Relaxed crystal structures

Ca2Ni9ZnH (Cmm2), relaxed in r2SCAN:
{"group": "Cmm2", "cell": {"a": 4.84, "b": 8.717, "c": 7.888}, "sites": [["Ca", "2a", 0, 0, 0], ["Ca", "2a", 0, 0, 0.4786], ["Ni", "2b", 0, 0.5, 0.2337], ["Ni", "4c", 0.25, 0.25, 0.2391], ["Ni", "4c", 0.25, 0.25, 0.7444], ["Ni", "4e", 0, 0.3191, 0.4927], ["Ni", "4e", 0, 0.3251, 0.9939], ["Zn", "2b", 0, 0.5, 0.7446], ["H", "2b", 0, 0.5, 0.4397]]}

CaMgNi4H4 (Pmn21), relaxed in r2SCAN:
{"group": "Pmn2_1", "cell": {"a": 4.985, "b": 5.334, "c": 7.267}, "sites": [["Ca", "2a", 0, 0.2971, 0], ["Mg", "2a", 0, 0.8099, 0.2234], ["Ni", "2a", 0, 0.4471, 0.6176], ["Ni", "2a", 0, 0.9942, 0.6034], ["Ni", "4b", 0.7574, 0.2288, 0.3772], ["H", "4b", 0.7568, 0.5116, 0.7563], ["H", "2a", 0, 0.7212, 0.5117], ["H", "2a", 0, 0.9425, 0.8233]]}

CaMg2Ni7B2 (R-3m), relaxed in r2SCAN:
{"group": "R-3m", "cell": {"a": 4.961, "c": 20.43}, "sites": [["Ca", "3a", 0, 0, 0], ["Mg", "6c", 0, 0, 0.1483], ["Ni", "3b", 0, 0, 0.5], ["B", "6c", 0, 0, 0.3328], ["Ni", "18h", 0.4987, 0.5013, 0.0689]]}

Ca2MgNi7B2 (R-3m), relaxed in r2SCAN:
{"group": "R-3m", "cell": {"a": 5.009, "c": 21.106}, "sites": [["Mg", "3a", 0, 0, 0], ["Ca", "6c", 0, 0, 0.1417], ["Ni", "3b", 0, 0, 0.5], ["B", "6c", 0, 0, 0.3312], ["Ni", "18h", 0.4967, 0.5033, 0.0638]]}

Ca2Ni7ZnB2 (R-3m), relaxed in r2SCAN:
{"group": "R-3m", "cell": {"a": 4.994, "c": 20.992}, "sites": [["Zn", "3a", 0, 0, 0], ["Ca", "6c", 0, 0, 0.1391], ["Ni", "3b", 0, 0, 0.5], ["B", "6c", 0, 0, 0.3314], ["Ni", "18h", 0.497, 0.503, 0.0634]]}

CaSc2Ni7Be2 (R-3m), relaxed in r2SCAN:
{"group": "R-3m", "cell": {"a": 4.916, "c": 21.986}, "sites": [["Ca", "3a", 0, 0, 0], ["Sc", "6c", 0, 0, 0.1414], ["Ni", "3b", 0, 0, 0.5], ["Be", "6c", 0, 0, 0.3341], ["Ni", "18h", 0.5013, 0.4987, 0.0792]]}

CaNi6Be6 (I4/mmm), relaxed in r2SCAN:
{"group": "I4/mmm", "cell": {"a": 3.661, "c": 20.283}, "sites": [["Ca", "2a", 0, 0, 0], ["Ni", "4e", 0, 0, 0.4402], ["Ni", "4e", 0, 0, 0.1868], ["Ni", "4e", 0, 0, 0.3155], ["Be", "4d", 0, 0.5, 0.25], ["Be", "8g", 0, 0.5, 0.1221]]}

CaNi2Be2 (I4/mmm), relaxed in r2SCAN:
{"group": "I4/mmm", "cell": {"a": 3.84, "c": 9.16}, "sites": [["Ca", "2a", 0, 0, 0], ["Ni", "4e", 0, 0, 0.3642], ["Be", "4d", 0, 0.5, 0.25]]}

Ca2MgNi7B2 (R3m), relaxed in r2SCAN:
{"group": "R3m", "cell": {"a": 5.042, "c": 20.714}, "sites": [["Ca", "3a", 0, 0, 0], ["Ca", "3a", 0, 0, 0.149], ["Mg", "3a", 0, 0, 0.8559], ["Ni", "3a", 0, 0, 0.5028], ["B", "3a", 0, 0, 0.3344], ["B", "3a", 0, 0, 0.6713], ["Ni", "9b", 0.4977, 0.5023, 0.0693], ["Ni", "9b", 0.5038, 0.4962, 0.9361]]}

Ca2MgNi7B2 (R3m), relaxed in r2SCAN:
{"group": "R3m", "cell": {"a": 4.975, "c": 20.94}, "sites": [["Ca", "3a", 0, 0, 0.995], ["Ca", "3a", 0, 0, 0.1383], ["Mg", "3a", 0, 0, 0.8541], ["B", "3a", 0, 0, 0.4984], ["B", "3a", 0, 0, 0.3244], ["Ni", "3a", 0, 0, 0.6674], ["Ni", "9b", 0.4914, 0.5086, 0.0815], ["Ni", "9b", 0.5005, 0.4995, 0.9138]]}
